Relaxed structures from a DFT study of these cases:
- a 2-atom Cu cluster on bare hexagonal La2O3(0001)
- a single Cu adatom on bare hexagonal La2O3(0001)
- a 3-atom Cu cluster on bare hexagonal La2O3(0001)
- a 4-atom Cu cluster on bare hexagonal La2O3(0001)
- a 5-atom Cu cluster on bare hexagonal La2O3(0001)
- a 6-atom Cu cluster on bare hexagonal La2O3(0001)

They can include metastable forms and reference structures, such as a clean host or a free molecule. Learned potentials proposed many of the starting structures, and made any amorphous part.

A slab (Cu2La36O54), relaxed in r2SCAN+rVV10 with the first 45 atoms held:
92
Lattice="11.7859 0 0 -5.893 10.2069 0 0 0 28.8" pbc="T T F"
O 1.963 1.133 2
O 5.892 1.133 2
O 9.821 1.133 2
O -0.001 4.536 2
O 3.928 4.536 2
O 7.856 4.536 2
O -1.965 7.938 2
O 1.963 7.938 2
O 5.892 7.938 2
La -0.001 2.267 2.603
La 3.928 2.267 2.603
La 7.856 2.267 2.603
La -1.965 5.67 2.603
La 1.963 5.67 2.603
La 5.892 5.67 2.603
La -3.93 9.072 2.603
La -0.001 9.072 2.603
La 3.928 9.072 2.603
O 3.928 -0.001 4.106
O 7.856 -0.001 4.106
O 11.785 -0.001 4.106
O 1.963 3.401 4.106
O 5.892 3.401 4.106
O 9.821 3.401 4.106
O -0.001 6.804 4.106
O 3.928 6.804 4.106
O 7.856 6.804 4.106
La 1.963 1.133 5.585
La 5.892 1.133 5.585
La 9.821 1.133 5.585
La -0.001 4.536 5.585
La 3.928 4.536 5.585
La 7.856 4.536 5.585
La -1.965 7.938 5.585
La 1.963 7.938 5.585
La 5.892 7.938 5.585
O -0.001 2.267 6.241
O 3.928 2.267 6.241
O 7.856 2.267 6.241
O -1.965 5.67 6.241
O 1.963 5.67 6.241
O 5.892 5.67 6.241
O -3.93 9.072 6.241
O -0.001 9.072 6.241
O 3.928 9.072 6.241
O 1.973 1.128 8.017
O 5.894 1.136 8.03
O 9.809 1.126 8.031
O -0.001 4.546 8.017
O 3.917 4.529 8.001
O 7.869 4.526 8.039
O -1.967 7.937 8.031
O 1.967 7.939 8.03
O 5.89 7.953 8.039
La -0.001 2.268 8.684
La 3.927 2.279 8.676
La 7.853 2.263 8.694
La -1.961 5.668 8.679
La 1.972 5.664 8.677
La 5.88 5.663 8.686
La -3.93 9.078 8.679
La 0.002 9.074 8.678
La 3.922 9.072 8.694
O 5.844 3.446 10.134
O 3.941 6.739 10.134
O 3.93 0.003 10.174
O 0.029 0.076 10.186
O -1.884 3.388 10.187
O 1.935 3.385 10.165
O 0.004 6.803 10.174
O 7.841 6.795 10.174
O 1.941 10.194 10.15
La 1.94 7.925 11.65
La 2.002 1.114 11.656
La 5.871 1.116 11.65
La 9.772 1.104 11.681
La 3.938 4.54 11.676
La 0.003 4.575 11.656
La 7.856 4.555 11.67
La -1.963 7.937 11.667
La 5.911 7.925 11.67
O 7.823 2.274 12.143
O 3.918 9.038 12.14
O 3.936 2.265 12.261
O -1.966 5.681 12.261
O 1.966 5.677 12.262
O 5.9 5.673 12.296
O -3.919 9.065 12.261
O -0.007 9.067 12.277
O 0.104 2.327 12.44
Cu -0.6 1.917 14.098
Cu 9.684 1.046 15.452

A slab (Cu2La36O54), relaxed in PBEsol with the first 45 atoms held:
92
Lattice="11.7859 0 0 -5.893 10.2069 0 0 0 28.8" pbc="T T F"
O 1.963 1.133 2
O 5.892 1.133 2
O 9.821 1.133 2
O -0.001 4.536 2
O 3.928 4.536 2
O 7.856 4.536 2
O -1.965 7.938 2
O 1.963 7.938 2
O 5.892 7.938 2
La -0.001 2.267 2.603
La 3.928 2.267 2.603
La 7.856 2.267 2.603
La -1.965 5.67 2.603
La 1.963 5.67 2.603
La 5.892 5.67 2.603
La -3.93 9.072 2.603
La -0.001 9.072 2.603
La 3.928 9.072 2.603
O 3.928 -0.001 4.106
O 7.856 -0.001 4.106
O 11.785 -0.001 4.106
O 1.963 3.401 4.106
O 5.892 3.401 4.106
O 9.821 3.401 4.106
O -0.001 6.804 4.106
O 3.928 6.804 4.106
O 7.856 6.804 4.106
La 1.963 1.133 5.585
La 5.892 1.133 5.585
La 9.821 1.133 5.585
La -0.001 4.536 5.585
La 3.928 4.536 5.585
La 7.856 4.536 5.585
La -1.965 7.938 5.585
La 1.963 7.938 5.585
La 5.892 7.938 5.585
O -0.001 2.267 6.241
O 3.928 2.267 6.241
O 7.856 2.267 6.241
O -1.965 5.67 6.241
O 1.963 5.67 6.241
O 5.892 5.67 6.241
O -3.93 9.072 6.241
O -0.001 9.072 6.241
O 3.928 9.072 6.241
O 1.962 1.1 7.999
O 5.938 1.145 8.021
O 9.773 1.145 8.021
O 7.856 4.514 8.003
O 0.03 4.559 7.995
O 3.896 4.559 7.993
O -1.989 7.948 8.006
O 1.964 7.904 7.971
O 5.915 7.949 8.008
La -1.956 5.661 8.64
La 5.881 5.661 8.64
La 0.006 9.06 8.647
La 3.92 9.061 8.647
La -0.008 2.268 8.653
La 3.934 2.268 8.653
La 7.856 2.297 8.677
La 1.965 5.677 8.658
La -3.928 9.08 8.652
O 4.042 0.051 10.109
O 11.665 0.054 10.11
O 1.963 3.268 10.104
O -1.834 3.494 10.062
O 5.758 3.493 10.062
O 7.858 6.697 10.118
O -0.05 6.901 10.144
O 3.977 6.893 10.14
O 1.961 9.924 10.208
La 5.844 1.099 11.622
La 9.87 1.098 11.623
La 1.965 1.179 11.598
La -0.04 4.508 11.591
La 3.968 4.509 11.592
La 7.859 4.58 11.563
La -1.986 7.888 11.575
La 1.961 7.921 11.63
La 5.913 7.885 11.571
O 7.856 2.274 11.812
O 1.963 5.632 12.008
O -3.931 9.085 12.003
O -0.011 2.267 12.227
O 3.938 2.267 12.226
O -1.974 5.646 12.222
O 5.904 5.646 12.221
O -0.209 9.064 12.419
O 4.131 9.058 12.41
Cu 0.858 9.382 13.983
Cu 3.075 9.379 13.98

A slab (Cu2La36O54), relaxed in rev-vdW-DF2 with the first 45 atoms held:
92
Lattice="11.7859 0 0 -5.893 10.2069 0 0 0 28.8" pbc="T T F"
O 1.963 1.133 2
O 5.892 1.133 2
O 9.821 1.133 2
O -0.001 4.536 2
O 3.928 4.536 2
O 7.856 4.536 2
O -1.965 7.938 2
O 1.963 7.938 2
O 5.892 7.938 2
La -0.001 2.267 2.603
La 3.928 2.267 2.603
La 7.856 2.267 2.603
La -1.965 5.67 2.603
La 1.963 5.67 2.603
La 5.892 5.67 2.603
La -3.93 9.072 2.603
La -0.001 9.072 2.603
La 3.928 9.072 2.603
O 3.928 -0.001 4.106
O 7.856 -0.001 4.106
O 11.785 -0.001 4.106
O 1.963 3.401 4.106
O 5.892 3.401 4.106
O 9.821 3.401 4.106
O -0.001 6.804 4.106
O 3.928 6.804 4.106
O 7.856 6.804 4.106
La 1.963 1.133 5.585
La 5.892 1.133 5.585
La 9.821 1.133 5.585
La -0.001 4.536 5.585
La 3.928 4.536 5.585
La 7.856 4.536 5.585
La -1.965 7.938 5.585
La 1.963 7.938 5.585
La 5.892 7.938 5.585
O -0.001 2.267 6.241
O 3.928 2.267 6.241
O 7.856 2.267 6.241
O -1.965 5.67 6.241
O 1.963 5.67 6.241
O 5.892 5.67 6.241
O -3.93 9.072 6.241
O -0.001 9.072 6.241
O 3.928 9.072 6.241
O 1.964 1.123 8.023
O 5.918 1.137 8.043
O 9.794 1.137 8.042
O 0.012 4.549 8.027
O 3.915 4.549 8.027
O 7.856 4.525 8.038
O -1.975 7.939 8.033
O 1.963 7.924 8.015
O 5.902 7.939 8.033
La -0.003 2.267 8.699
La 3.93 2.267 8.698
La 7.856 2.279 8.706
La -1.958 5.664 8.687
La 1.963 5.673 8.695
La 5.885 5.664 8.687
La -3.93 9.082 8.687
La 0 9.065 8.692
La 3.926 9.065 8.692
O 3.966 0.023 10.174
O 11.749 0.023 10.174
O 1.963 3.35 10.172
O -1.896 3.436 10.152
O 5.822 3.437 10.152
O 7.856 6.77 10.189
O -0.019 6.856 10.2
O 3.944 6.858 10.201
O 1.964 10.057 10.254
La 1.962 1.146 11.709
La 5.87 1.132 11.724
La 9.841 1.132 11.723
La -0.017 4.524 11.701
La 3.943 4.523 11.701
La 7.856 4.56 11.677
La -1.998 7.905 11.685
La 1.964 7.921 11.711
La 5.925 7.906 11.685
O 7.856 2.291 12.127
O 1.963 5.656 12.226
O -0.004 2.269 12.329
O 3.931 2.269 12.329
O -1.971 5.652 12.322
O 5.897 5.652 12.321
O -3.929 9.079 12.262
O -0.153 9.066 12.449
O 4.081 9.067 12.449
Cu 0.835 9.334 14.138
Cu 3.092 9.333 14.14

A slab (Cu2La36O54), relaxed in PBEsol with the first 45 atoms held:
92
Lattice="11.7859 0 0 -5.893 10.2069 0 0 0 28.8" pbc="T T F"
O 1.963 1.133 2
O 5.892 1.133 2
O 9.821 1.133 2
O -0.001 4.536 2
O 3.928 4.536 2
O 7.856 4.536 2
O -1.965 7.938 2
O 1.963 7.938 2
O 5.892 7.938 2
La -0.001 2.267 2.603
La 3.928 2.267 2.603
La 7.856 2.267 2.603
La -1.965 5.67 2.603
La 1.963 5.67 2.603
La 5.892 5.67 2.603
La -3.93 9.072 2.603
La -0.001 9.072 2.603
La 3.928 9.072 2.603
O 3.928 -0.001 4.106
O 7.856 -0.001 4.106
O 11.785 -0.001 4.106
O 1.963 3.401 4.106
O 5.892 3.401 4.106
O 9.821 3.401 4.106
O -0.001 6.804 4.106
O 3.928 6.804 4.106
O 7.856 6.804 4.106
La 1.963 1.133 5.585
La 5.892 1.133 5.585
La 9.821 1.133 5.585
La -0.001 4.536 5.585
La 3.928 4.536 5.585
La 7.856 4.536 5.585
La -1.965 7.938 5.585
La 1.963 7.938 5.585
La 5.892 7.938 5.585
O -0.001 2.267 6.241
O 3.928 2.267 6.241
O 7.856 2.267 6.241
O -1.965 5.67 6.241
O 1.963 5.67 6.241
O 5.892 5.67 6.241
O -3.93 9.072 6.241
O -0.001 9.072 6.241
O 3.928 9.072 6.241
O 1.974 1.127 7.986
O 5.894 1.137 8.002
O 9.807 1.125 7.999
O -0.001 4.548 7.986
O 3.914 4.528 7.972
O 7.872 4.524 8.011
O -1.967 7.937 8.005
O 1.968 7.938 8.002
O 5.89 7.958 8.011
La 0 2.267 8.649
La 3.926 2.279 8.642
La -1.958 5.666 8.643
La 1.973 5.663 8.642
La 5.88 5.662 8.649
La -3.929 9.08 8.643
La 0.004 9.075 8.641
La 7.854 2.262 8.658
La 3.922 9.073 8.658
O 3.93 0.005 10.113
O 0.032 0.09 10.13
O -1.87 3.383 10.13
O 1.927 3.381 10.103
O 5.84 3.454 10.066
O 3.947 6.732 10.066
O 0.006 6.803 10.113
O 7.836 6.793 10.111
O 1.936 10.191 10.086
La 2.002 1.116 11.579
La 5.869 1.115 11.559
La 9.771 1.105 11.607
La 3.942 4.544 11.587
La 0.004 4.578 11.579
La 7.855 4.56 11.579
La -1.963 7.939 11.573
La 1.936 7.927 11.559
La 5.913 7.925 11.579
O 7.822 2.277 12.027
O 3.918 9.037 12.025
O 3.94 2.268 12.149
O -1.968 5.685 12.149
O 1.97 5.681 12.15
O 5.902 5.676 12.193
O -3.918 9.062 12.15
O -0.009 9.068 12.169
O 0.118 2.336 12.368
Cu -0.61 1.914 14
Cu 9.674 1.043 15.357

A slab (Cu2La36O54), relaxed in rev-vdW-DF2 with the first 45 atoms held:
92
Lattice="11.7859 0 0 -5.893 10.2069 0 0 0 28.8" pbc="T T F"
O 1.963 1.133 2
O 5.892 1.133 2
O 9.821 1.133 2
O -0.001 4.536 2
O 3.928 4.536 2
O 7.856 4.536 2
O -1.965 7.938 2
O 1.963 7.938 2
O 5.892 7.938 2
La -0.001 2.267 2.603
La 3.928 2.267 2.603
La 7.856 2.267 2.603
La -1.965 5.67 2.603
La 1.963 5.67 2.603
La 5.892 5.67 2.603
La -3.93 9.072 2.603
La -0.001 9.072 2.603
La 3.928 9.072 2.603
O 3.928 -0.001 4.106
O 7.856 -0.001 4.106
O 11.785 -0.001 4.106
O 1.963 3.401 4.106
O 5.892 3.401 4.106
O 9.821 3.401 4.106
O -0.001 6.804 4.106
O 3.928 6.804 4.106
O 7.856 6.804 4.106
La 1.963 1.133 5.585
La 5.892 1.133 5.585
La 9.821 1.133 5.585
La -0.001 4.536 5.585
La 3.928 4.536 5.585
La 7.856 4.536 5.585
La -1.965 7.938 5.585
La 1.963 7.938 5.585
La 5.892 7.938 5.585
O -0.001 2.267 6.241
O 3.928 2.267 6.241
O 7.856 2.267 6.241
O -1.965 5.67 6.241
O 1.963 5.67 6.241
O 5.892 5.67 6.241
O -3.93 9.072 6.241
O -0.001 9.072 6.241
O 3.928 9.072 6.241
O 1.972 1.129 8.023
O 5.894 1.136 8.035
O 9.809 1.126 8.036
O -0.001 4.545 8.023
O 3.918 4.53 8.006
O 7.868 4.526 8.044
O -1.966 7.937 8.037
O 1.967 7.939 8.035
O 5.89 7.953 8.044
La -0.001 2.268 8.695
La 3.927 2.278 8.687
La 7.853 2.263 8.704
La -1.961 5.667 8.688
La 1.972 5.664 8.687
La 5.88 5.663 8.697
La -3.93 9.078 8.689
La 0.002 9.074 8.688
La 3.922 9.072 8.704
O 3.929 0.004 10.194
O 0.03 0.074 10.206
O -1.885 3.389 10.206
O 1.937 3.387 10.182
O 5.844 3.446 10.153
O 3.942 6.739 10.153
O 0.004 6.802 10.194
O 7.841 6.795 10.194
O 1.94 10.193 10.17
La 1.999 1.115 11.69
La 5.871 1.117 11.683
La 9.775 1.106 11.72
La 3.938 4.541 11.708
La 0.003 4.574 11.69
La 7.856 4.556 11.703
La -1.964 7.938 11.701
La 1.94 7.926 11.683
La 5.911 7.926 11.703
O 7.824 2.275 12.187
O 3.919 9.039 12.185
O 3.935 2.265 12.302
O -1.965 5.681 12.304
O 1.966 5.676 12.303
O 5.899 5.674 12.336
O -3.92 9.066 12.304
O -0.007 9.068 12.318
O 0.101 2.326 12.478
Cu -0.598 1.919 14.163
Cu 9.664 1.035 15.536

A slab (Cu3La36O54, net moment 1 μB), relaxed in r2SCAN+rVV10 with the first 45 atoms held:
93
Lattice="11.7859 0 0 -5.893 10.2069 0 0 0 28.8" pbc="T T F"
O 1.963 1.133 2
O 5.892 1.133 2
O 9.821 1.133 2
O -0.001 4.536 2
O 3.928 4.536 2
O 7.856 4.536 2
O -1.965 7.938 2
O 1.963 7.938 2
O 5.892 7.938 2
La -0.001 2.267 2.603
La 3.928 2.267 2.603
La 7.856 2.267 2.603
La -1.965 5.67 2.603
La 1.963 5.67 2.603
La 5.892 5.67 2.603
La -3.93 9.072 2.603
La -0.001 9.072 2.603
La 3.928 9.072 2.603
O 3.928 -0.001 4.106
O 7.856 -0.001 4.106
O 11.785 -0.001 4.106
O 1.963 3.401 4.106
O 5.892 3.401 4.106
O 9.821 3.401 4.106
O -0.001 6.804 4.106
O 3.928 6.804 4.106
O 7.856 6.804 4.106
La 1.963 1.133 5.585
La 5.892 1.133 5.585
La 9.821 1.133 5.585
La -0.001 4.536 5.585
La 3.928 4.536 5.585
La 7.856 4.536 5.585
La -1.965 7.938 5.585
La 1.963 7.938 5.585
La 5.892 7.938 5.585
O -0.001 2.267 6.241
O 3.928 2.267 6.241
O 7.856 2.267 6.241
O -1.965 5.67 6.241
O 1.963 5.67 6.241
O 5.892 5.67 6.241
O -3.93 9.072 6.241
O -0.001 9.072 6.241
O 3.928 9.072 6.241
O 9.828 1.089 7.983
O 1.977 1.152 8.034
O 5.86 1.151 8.044
O 3.921 4.514 8.034
O 2.005 7.954 7.984
O 5.854 7.96 7.977
O -0.016 4.544 8.075
O 7.885 4.558 8.086
O -1.969 7.902 8.086
La -0.026 2.25 8.684
La 7.882 2.246 8.685
La 3.922 2.27 8.675
La 1.966 5.699 8.684
La 5.884 5.698 8.68
La -3.958 9.066 8.68
La 0.031 9.06 8.686
La 3.926 9.073 8.681
La -1.948 5.66 8.755
O 7.795 0.034 10.147
O 9.811 3.092 10.122
O 0.265 6.963 10.121
O 1.904 3.437 10.235
O 5.945 3.489 10.232
O 3.986 6.737 10.212
O 7.54 6.99 10.212
O -2.02 10.118 10.232
O -5.81 10.19 10.21
O -1.95 5.66 11.365
La 7.814 4.475 11.641
La -1.94 8.005 11.641
La 5.906 1.127 11.69
La 1.95 1.166 11.685
La 9.816 1.166 11.71
La 0.072 4.495 11.673
La 3.893 4.533 11.686
La 1.932 7.925 11.711
La 5.856 7.958 11.687
O 3.932 2.265 12.215
O 3.905 9.084 12.193
O 0.009 2.283 12.336
O 7.839 2.272 12.325
O 1.957 5.654 12.339
O -0.016 9.084 12.318
O 5.812 5.567 12.544
O -3.883 9.195 12.545
Cu 6.775 6.122 14.051
Cu -3.881 8.085 14.054
Cu -2.708 6.103 14.444

A slab (Cu3La36O54, net moment 1 μB), relaxed in r2SCAN+rVV10 with the first 45 atoms held:
93
Lattice="11.7859 0 0 -5.893 10.2069 0 0 0 28.8" pbc="T T F"
O 1.963 1.133 2
O 5.892 1.133 2
O 9.821 1.133 2
O -0.001 4.536 2
O 3.928 4.536 2
O 7.856 4.536 2
O -1.965 7.938 2
O 1.963 7.938 2
O 5.892 7.938 2
La -0.001 2.267 2.603
La 3.928 2.267 2.603
La 7.856 2.267 2.603
La -1.965 5.67 2.603
La 1.963 5.67 2.603
La 5.892 5.67 2.603
La -3.93 9.072 2.603
La -0.001 9.072 2.603
La 3.928 9.072 2.603
O 3.928 -0.001 4.106
O 7.856 -0.001 4.106
O 11.785 -0.001 4.106
O 1.963 3.401 4.106
O 5.892 3.401 4.106
O 9.821 3.401 4.106
O -0.001 6.804 4.106
O 3.928 6.804 4.106
O 7.856 6.804 4.106
La 1.963 1.133 5.585
La 5.892 1.133 5.585
La 9.821 1.133 5.585
La -0.001 4.536 5.585
La 3.928 4.536 5.585
La 7.856 4.536 5.585
La -1.965 7.938 5.585
La 1.963 7.938 5.585
La 5.892 7.938 5.585
O -0.001 2.267 6.241
O 3.928 2.267 6.241
O 7.856 2.267 6.241
O -1.965 5.67 6.241
O 1.963 5.67 6.241
O 5.892 5.67 6.241
O -3.93 9.072 6.241
O -0.001 9.072 6.241
O 3.928 9.072 6.241
O 1.929 1.163 7.986
O 9.854 1.163 7.986
O -0.002 4.492 7.976
O 3.949 4.541 8.038
O 7.833 4.54 8.04
O 5.891 7.903 8.042
O 5.892 1.117 8.074
O -1.931 7.953 8.087
O 1.928 7.953 8.089
La 0 2.264 8.683
La 3.903 2.253 8.686
La 7.883 2.252 8.686
La -1.943 5.648 8.68
La 1.944 5.647 8.681
La 5.892 5.665 8.68
La -3.936 9.103 8.687
La 3.937 9.104 8.686
La 0 9.094 8.752
O 3.655 0.147 10.127
O 8.13 0.146 10.127
O 5.893 10.135 10.149
O 5.888 3.325 10.234
O -1.99 3.482 10.218
O 1.99 3.483 10.217
O -0.003 6.421 10.215
O -3.828 6.815 10.226
O 3.827 6.813 10.227
O 0 9.084 11.355
La -2.041 7.935 11.635
La 2.039 7.936 11.632
La 1.99 1.116 11.714
La 9.792 1.117 11.715
La 5.891 1.214 11.686
La -0.003 4.494 11.689
La 3.947 4.507 11.688
La 7.837 4.508 11.685
La 5.892 7.957 11.693
O 0.001 2.241 12.202
O 5.894 5.674 12.211
O 3.945 2.268 12.346
O 7.84 2.27 12.34
O -3.931 9.054 12.328
O 3.933 9.055 12.325
O -2.102 5.648 12.549
O 2.102 5.649 12.548
Cu -1.134 6.248 14.036
Cu 1.133 6.247 14.034
Cu 0.002 8.257 14.426

A slab (Cu3La36O54, net moment 1 μB), relaxed in r2SCAN+rVV10 with the first 45 atoms held:
93
Lattice="11.7859 0 0 -5.893 10.2069 0 0 0 28.8" pbc="T T F"
O 1.963 1.133 2
O 5.892 1.133 2
O 9.821 1.133 2
O -0.001 4.536 2
O 3.928 4.536 2
O 7.856 4.536 2
O -1.965 7.938 2
O 1.963 7.938 2
O 5.892 7.938 2
La -0.001 2.267 2.603
La 3.928 2.267 2.603
La 7.856 2.267 2.603
La -1.965 5.67 2.603
La 1.963 5.67 2.603
La 5.892 5.67 2.603
La -3.93 9.072 2.603
La -0.001 9.072 2.603
La 3.928 9.072 2.603
O 3.928 -0.001 4.106
O 7.856 -0.001 4.106
O 11.785 -0.001 4.106
O 1.963 3.401 4.106
O 5.892 3.401 4.106
O 9.821 3.401 4.106
O -0.001 6.804 4.106
O 3.928 6.804 4.106
O 7.856 6.804 4.106
La 1.963 1.133 5.585
La 5.892 1.133 5.585
La 9.821 1.133 5.585
La -0.001 4.536 5.585
La 3.928 4.536 5.585
La 7.856 4.536 5.585
La -1.965 7.938 5.585
La 1.963 7.938 5.585
La 5.892 7.938 5.585
O -0.001 2.267 6.241
O 3.928 2.267 6.241
O 7.856 2.267 6.241
O -1.965 5.67 6.241
O 1.963 5.67 6.241
O 5.892 5.67 6.241
O -3.93 9.072 6.241
O -0.001 9.072 6.241
O 3.928 9.072 6.241
O 1.961 1.136 8.027
O 5.883 1.125 8.025
O 9.83 1.128 8.025
O -0.004 4.538 8.019
O 3.924 4.537 8.045
O 7.86 4.547 8.023
O -1.96 7.934 8.017
O 1.96 7.94 8.02
O 5.888 7.939 8.026
La 0.001 2.273 8.68
La 3.932 2.263 8.695
La 7.854 2.269 8.682
La -1.964 5.67 8.679
La 1.958 5.673 8.679
La 5.899 5.668 8.695
La -3.921 9.067 8.681
La -0.001 9.071 8.679
La 3.924 9.067 8.68
O 5.93 3.384 10.113
O 7.874 0.01 10.159
O 1.918 3.405 10.181
O 9.82 3.379 10.157
O -3.916 6.845 10.16
O 0.009 6.798 10.153
O 3.905 6.839 10.181
O -5.889 10.202 10.25
O -1.994 10.17 10.161
La 1.997 1.145 11.687
La 5.91 1.126 11.664
La 9.793 1.15 11.663
La 3.91 4.548 11.661
La 7.869 4.524 11.665
La 0.004 4.57 11.667
La -1.927 7.916 11.652
La 1.936 7.917 11.668
La 5.899 7.904 11.687
O 3.952 2.278 12.172
O 5.895 5.645 12.181
O -1.965 5.661 12.247
O 0.007 9.076 12.25
O 7.853 2.269 12.266
O 1.968 5.668 12.278
O -0.06 2.375 12.391
O -3.814 9.002 12.405
O 3.807 9.067 12.391
Cu 0.137 1.325 14.031
Cu 4.816 9.435 14.029
Cu -4.691 9.52 14.033

A slab (Cu3La36O54, net moment 1 μB), relaxed in r2SCAN+rVV10 with the first 45 atoms held:
93
Lattice="11.7859 0 0 -5.893 10.2069 0 0 0 28.8" pbc="T T F"
O 1.963 1.133 2
O 5.892 1.133 2
O 9.821 1.133 2
O -0.001 4.536 2
O 3.928 4.536 2
O 7.856 4.536 2
O -1.965 7.938 2
O 1.963 7.938 2
O 5.892 7.938 2
La -0.001 2.267 2.603
La 3.928 2.267 2.603
La 7.856 2.267 2.603
La -1.965 5.67 2.603
La 1.963 5.67 2.603
La 5.892 5.67 2.603
La -3.93 9.072 2.603
La -0.001 9.072 2.603
La 3.928 9.072 2.603
O 3.928 -0.001 4.106
O 7.856 -0.001 4.106
O 11.785 -0.001 4.106
O 1.963 3.401 4.106
O 5.892 3.401 4.106
O 9.821 3.401 4.106
O -0.001 6.804 4.106
O 3.928 6.804 4.106
O 7.856 6.804 4.106
La 1.963 1.133 5.585
La 5.892 1.133 5.585
La 9.821 1.133 5.585
La -0.001 4.536 5.585
La 3.928 4.536 5.585
La 7.856 4.536 5.585
La -1.965 7.938 5.585
La 1.963 7.938 5.585
La 5.892 7.938 5.585
O -0.001 2.267 6.241
O 3.928 2.267 6.241
O 7.856 2.267 6.241
O -1.965 5.67 6.241
O 1.963 5.67 6.241
O 5.892 5.67 6.241
O -3.93 9.072 6.241
O -0.001 9.072 6.241
O 3.928 9.072 6.241
O 1.964 1.122 8.015
O 5.897 1.133 8.023
O 9.814 1.131 8.021
O 0.01 4.543 8.032
O 3.915 4.542 8.033
O 7.857 4.525 8.036
O -1.97 7.944 8.012
O 1.964 7.934 8.037
O 5.896 7.945 8.013
La 0.001 2.268 8.678
La 3.926 2.267 8.678
La 7.858 2.264 8.679
La -1.962 5.677 8.691
La 1.964 5.673 8.7
La 5.891 5.677 8.691
La -3.929 9.063 8.672
La -0.009 9.068 8.676
La 3.937 9.068 8.676
O -0.055 6.838 10.133
O 3.986 6.834 10.135
O 7.856 6.8 10.134
O 0 0.029 10.171
O 3.928 0.026 10.17
O 7.855 0.003 10.177
O 1.959 3.313 10.187
O -1.923 3.376 10.184
O 5.854 3.382 10.186
La 1.963 1.084 11.62
La 1.962 7.977 11.638
La 5.921 1.118 11.671
La 9.793 1.118 11.671
La 7.855 4.534 11.679
La -0.011 4.559 11.692
La 3.942 4.563 11.693
La -1.958 7.938 11.666
La 5.884 7.938 11.666
O 1.964 5.713 12.079
O -1.971 5.676 12.236
O 5.903 5.678 12.241
O -3.928 9.055 12.23
O 7.857 2.266 12.254
O 0.004 9.073 12.265
O 3.924 9.072 12.264
O -0.03 2.205 12.384
O 3.957 2.205 12.377
Cu 0.663 2.747 14.069
Cu 3.272 2.758 14.062
Cu 1.97 3.673 15.642

A slab (Cu3La36O54, net moment 1 μB), relaxed in r2SCAN+rVV10 with the first 45 atoms held:
93
Lattice="11.7859 0 0 -5.893 10.2069 0 0 0 28.8" pbc="T T F"
O 1.963 1.133 2
O 5.892 1.133 2
O 9.821 1.133 2
O -0.001 4.536 2
O 3.928 4.536 2
O 7.856 4.536 2
O -1.965 7.938 2
O 1.963 7.938 2
O 5.892 7.938 2
La -0.001 2.267 2.603
La 3.928 2.267 2.603
La 7.856 2.267 2.603
La -1.965 5.67 2.603
La 1.963 5.67 2.603
La 5.892 5.67 2.603
La -3.93 9.072 2.603
La -0.001 9.072 2.603
La 3.928 9.072 2.603
O 3.928 -0.001 4.106
O 7.856 -0.001 4.106
O 11.785 -0.001 4.106
O 1.963 3.401 4.106
O 5.892 3.401 4.106
O 9.821 3.401 4.106
O -0.001 6.804 4.106
O 3.928 6.804 4.106
O 7.856 6.804 4.106
La 1.963 1.133 5.585
La 5.892 1.133 5.585
La 9.821 1.133 5.585
La -0.001 4.536 5.585
La 3.928 4.536 5.585
La 7.856 4.536 5.585
La -1.965 7.938 5.585
La 1.963 7.938 5.585
La 5.892 7.938 5.585
O -0.001 2.267 6.241
O 3.928 2.267 6.241
O 7.856 2.267 6.241
O -1.965 5.67 6.241
O 1.963 5.67 6.241
O 5.892 5.67 6.241
O -3.93 9.072 6.241
O -0.001 9.072 6.241
O 3.928 9.072 6.241
O 9.82 1.096 8.043
O -0.035 4.566 7.987
O 7.891 4.565 7.986
O -1.967 7.894 7.978
O 1.986 7.942 8.035
O 5.869 7.943 8.038
O 1.999 1.147 8.089
O 5.857 1.148 8.09
O 3.927 4.519 8.072
La -0.009 2.3 8.687
La 7.864 2.301 8.685
La -1.965 5.666 8.684
La 1.938 5.657 8.686
La 5.918 5.656 8.686
La -3.91 9.049 8.68
La -0.02 9.048 8.681
La 3.927 9.066 8.678
La 3.928 2.291 8.751
O 9.823 3.329 10.145
O 1.692 3.549 10.127
O 6.163 3.55 10.122
O 0.099 0.008 10.227
O 7.749 0.001 10.229
O 3.927 6.724 10.232
O -3.963 6.884 10.213
O 0.033 6.891 10.214
O -1.964 9.826 10.221
O 3.929 2.28 11.361
La 1.891 1.128 11.636
La 5.968 1.125 11.628
La 9.823 1.148 11.689
La 0.027 4.515 11.712
La 7.827 4.517 11.71
La 3.926 4.616 11.679
La -1.966 7.901 11.693
La 1.979 7.91 11.689
La 5.871 7.907 11.684
O -1.965 5.643 12.189
O 3.926 9.076 12.211
O -0.005 2.249 12.323
O 7.861 2.249 12.317
O 1.979 5.669 12.341
O 5.874 5.668 12.341
O -4.069 9.047 12.543
O 0.133 9.053 12.55
Cu -3.109 9.64 14.038
Cu -0.842 9.652 14.034
Cu 3.904 1.445 14.44
